Relaxed structures: Pm-3m Pd3Sn(100) on P63/mmc Co(10-10)

3 cells of Pd3Sn(100) on 5 of Co(10-10), with [010] along [0001]; the film is strained by +2.9% and +0.2% in the plane and −1.7% along its normal. The learned potential PET-MAD placed the film on the substrate, for up to three pairs of terminations. DFT then relaxed up to 6 Å on each side of the interface, with the rest of the substrate held and the rest of the film rigid, and the same atoms of each slab alone.

The interface (60 Co, 27 Pd and 9 Sn atoms), relaxed in r2SCAN+rVV10:
96
Lattice="0 4.0027 0 -12.3313 0 0 0 0 38.4" pbc="T T F"
Co -11.098 3.002 7.67
Co -8.632 3.002 7.67
Co -6.166 3.002 7.67
Co -3.699 3.002 7.67
Co -1.233 3.002 7.67
Co -9.865 1.001 8.382
Co -7.399 1.001 8.382
Co -4.933 1.001 8.382
Co -2.466 1.001 8.382
Co 0 1.001 8.382
Co -9.865 3.002 9.806
Co -7.399 3.002 9.806
Co -4.933 3.002 9.806
Co -2.466 3.002 9.806
Co 0 3.002 9.806
Co -11.098 1.001 10.518
Co -8.632 1.001 10.518
Co -6.166 1.001 10.518
Co -3.699 1.001 10.518
Co -1.233 1.001 10.518
Co -11.098 3.002 11.942
Co -8.632 3.002 11.942
Co -6.166 3.002 11.942
Co -3.699 3.002 11.942
Co -1.233 3.002 11.942
Co -9.865 1.001 12.654
Co -7.399 1.001 12.654
Co -4.933 1.001 12.654
Co -2.466 1.001 12.654
Co 0 1.001 12.654
Co -12.325 3.002 14.066
Co -9.871 3.002 14.077
Co -7.394 3.002 14.078
Co -4.937 3.002 14.064
Co -2.465 3.002 14.081
Co -11.107 1 14.804
Co -8.633 1 14.783
Co -6.155 1 14.8
Co -3.714 1 14.789
Co -1.218 1 14.789
Co -11.113 3.001 16.24
Co -8.634 3.001 16.205
Co -6.146 3.001 16.235
Co -3.732 3.001 16.21
Co -1.199 3.001 16.209
Co -2.466 0.999 16.842
Co -9.883 1 16.904
Co -7.38 1 16.891
Co -12.325 0.999 16.985
Co -4.936 0.999 16.987
Co -2.466 3 18.225
Co -9.875 3.002 18.339
Co -7.386 3.002 18.317
Co -12.32 2.998 18.478
Co -4.94 2.998 18.486
Co -8.621 1.006 18.872
Co -3.623 0.997 18.98
Co -1.308 0.998 18.966
Co -6.233 0.994 19.132
Co -11.034 0.993 19.151
Pd -2.51 2.978 20.745
Pd -6.635 2.98 20.833
Pd -10.719 2.98 20.851
Pd -4.644 0.975 21.137
Pd -0.364 0.974 21.143
Pd -8.692 0.97 21.198
Pd -2.508 0.974 22.922
Sn -8.671 2.971 22.946
Sn -4.544 2.974 22.897
Sn -0.48 2.974 22.9
Pd -10.721 0.974 23.016
Pd -6.634 0.974 23.001
Pd -8.674 0.972 24.929
Pd -4.556 0.973 24.89
Pd -0.467 0.973 24.895
Pd -10.743 2.975 24.921
Pd -6.604 2.975 24.917
Pd -2.511 2.975 24.894
Sn -8.674 2.973 26.813
Sn -4.563 2.973 26.813
Sn -0.453 2.973 26.813
Pd -10.733 0.974 26.851
Pd -6.622 0.974 26.851
Pd -2.512 0.974 26.851
Pd -8.672 0.972 28.797
Pd -4.562 0.972 28.797
Pd -0.451 0.972 28.797
Pd -10.724 2.975 28.806
Pd -6.613 2.975 28.806
Pd -2.503 2.975 28.806
Pd -10.728 0.975 30.718
Pd -6.618 0.975 30.718
Pd -2.508 0.975 30.718
Sn -8.671 2.973 30.692
Sn -4.56 2.973 30.692
Sn -0.45 2.973 30.692

The strained slab of Pm-3m Pd3Sn(100) alone (27 Pd and 9 Sn atoms), relaxed in r2SCAN+rVV10:
36
Lattice="0 4.0027 0 -12.3313 0 0 0 0 23.04" pbc="T T F"
Pd -8.677 0.969 6.721
Pd -4.566 0.97 6.724
Pd -0.455 0.97 6.723
Pd -10.733 2.972 6.712
Pd -6.621 2.971 6.712
Pd -2.511 2.972 6.713
Sn -8.677 2.97 8.499
Sn -4.566 2.972 8.5
Sn -0.456 2.972 8.5
Pd -10.73 0.971 8.607
Pd -6.624 0.97 8.606
Pd -2.51 0.971 8.606
Pd -8.676 0.97 10.529
Pd -4.566 0.97 10.527
Pd -0.455 0.97 10.528
Pd -10.731 2.972 10.532
Pd -6.619 2.972 10.532
Pd -2.51 2.972 10.532
Sn -8.674 2.97 12.425
Sn -4.563 2.97 12.425
Sn -0.453 2.97 12.425
Pd -10.732 0.971 12.463
Pd -6.622 0.971 12.463
Pd -2.512 0.971 12.463
Pd -8.672 0.969 14.41
Pd -4.561 0.969 14.41
Pd -0.451 0.969 14.41
Pd -10.723 2.972 14.419
Pd -6.613 2.972 14.419
Pd -2.502 2.972 14.419
Pd -10.728 0.973 16.33
Pd -6.618 0.973 16.33
Pd -2.507 0.973 16.33
Sn -8.671 2.97 16.304
Sn -4.56 2.97 16.304
Sn -0.45 2.97 16.304

The interface (60 Co, 27 Pd and 9 Sn atoms), relaxed in r2SCAN+rVV10:
96
Lattice="0 4.0027 0 -12.3313 0 0 0 0 38.4" pbc="T T F"
Co -11.098 3.002 7.657
Co -8.632 3.002 7.657
Co -6.166 3.002 7.657
Co -3.699 3.002 7.657
Co -1.233 3.002 7.657
Co -9.865 1.001 8.369
Co -7.399 1.001 8.369
Co -4.933 1.001 8.369
Co -2.466 1.001 8.369
Co 0 1.001 8.369
Co -9.865 3.002 9.793
Co -7.399 3.002 9.793
Co -4.933 3.002 9.793
Co -2.466 3.002 9.793
Co 0 3.002 9.793
Co -11.098 1.001 10.505
Co -8.632 1.001 10.505
Co -6.166 1.001 10.505
Co -3.699 1.001 10.505
Co -1.233 1.001 10.505
Co -11.098 3.002 11.929
Co -8.632 3.002 11.929
Co -6.166 3.002 11.929
Co -3.699 3.002 11.929
Co -1.233 3.002 11.929
Co -9.865 1.001 12.641
Co -7.399 1.001 12.641
Co -4.933 1.001 12.641
Co -2.466 1.001 12.641
Co 0 1.001 12.641
Co -0.002 2.997 14.048
Co -9.86 2.998 14.063
Co -7.389 2.997 14.056
Co -4.939 2.998 14.061
Co -2.468 2.999 14.062
Co -11.105 0.992 14.763
Co -8.62 0.992 14.771
Co -6.167 0.994 14.792
Co -3.705 0.994 14.771
Co -1.226 0.994 14.769
Co -11.112 2.985 16.185
Co -8.61 2.984 16.193
Co -6.171 2.989 16.233
Co -3.711 2.989 16.193
Co -1.219 2.99 16.199
Co -12.329 0.974 16.928
Co -9.872 0.981 16.851
Co -7.393 0.977 16.945
Co -4.942 0.984 16.924
Co -2.451 0.987 16.868
Co -9.864 2.971 18.248
Co -2.467 2.986 18.279
Co -7.378 2.955 18.414
Co -4.931 2.977 18.36
Co -0.012 2.951 18.398
Co -8.707 0.983 18.942
Co -3.648 1.028 18.928
Co -1.255 0.931 19.006
Co -11.047 0.953 18.971
Co -6.155 0.912 19.075
Pd -10.024 2.635 20.833
Pd -5.936 2.709 20.895
Pd -1.949 2.661 20.854
Sn -12.174 0.538 21.22
Sn -7.942 0.566 21.274
Sn -3.956 0.577 21.337
Pd -10.078 0.597 22.972
Pd -1.851 0.601 23.024
Pd -12.132 2.567 23.009
Pd -5.971 0.613 23.085
Pd -8.021 2.584 23.067
Pd -3.911 2.591 23.123
Pd -10.092 2.593 24.961
Pd -5.981 2.598 25.011
Pd -1.821 2.594 24.985
Sn -12.118 0.583 25.052
Sn -8.05 0.587 25.076
Sn -3.896 0.589 25.1
Pd -10.077 0.595 26.965
Pd -5.967 0.595 26.965
Pd -1.857 0.595 26.965
Pd -12.13 2.596 26.963
Pd -8.02 2.596 26.963
Pd -3.909 2.596 26.963
Pd -10.073 2.596 28.881
Pd -5.963 2.596 28.881
Pd -1.853 2.596 28.881
Sn -12.132 0.594 28.965
Sn -8.021 0.594 28.965
Sn -3.911 0.594 28.965
Pd -10.075 0.595 30.767
Pd -5.965 0.595 30.767
Pd -1.854 0.595 30.767
Pd -12.129 2.593 30.755
Pd -8.018 2.593 30.755
Pd -3.908 2.593 30.755

The strained slab of Pm-3m Pd3Sn(100) alone (27 Pd and 9 Sn atoms), relaxed in r2SCAN+rVV10:
36
Lattice="0 4.0027 0 -12.3313 0 0 0 0 23.04" pbc="T T F"
Pd -10.073 2.563 6.694
Pd -5.963 2.563 6.694
Pd -1.852 2.563 6.694
Sn -12.129 0.562 6.787
Sn -8.018 0.562 6.787
Sn -3.908 0.562 6.787
Pd -10.073 0.562 8.629
Pd -5.963 0.562 8.629
Pd -1.853 0.562 8.629
Pd -12.128 2.563 8.645
Pd -8.018 2.563 8.645
Pd -3.908 2.563 8.645
Pd -10.073 2.563 10.535
Pd -5.962 2.563 10.535
Pd -1.852 2.563 10.535
Sn -12.129 0.562 10.677
Sn -8.019 0.562 10.677
Sn -3.908 0.562 10.677
Pd -10.075 0.562 12.529
Pd -5.964 0.562 12.529
Pd -1.854 0.562 12.529
Pd -12.127 2.563 12.528
Pd -8.017 2.563 12.528
Pd -3.906 2.563 12.528
Pd -10.071 2.563 14.445
Pd -5.96 2.563 14.445
Pd -1.85 2.563 14.445
Sn -12.129 0.561 14.529
Sn -8.018 0.561 14.529
Sn -3.908 0.561 14.529
Pd -10.073 0.562 16.33
Pd -5.962 0.562 16.33
Pd -1.852 0.562 16.33
Pd -12.126 2.56 16.319
Pd -8.015 2.56 16.319
Pd -3.905 2.56 16.319
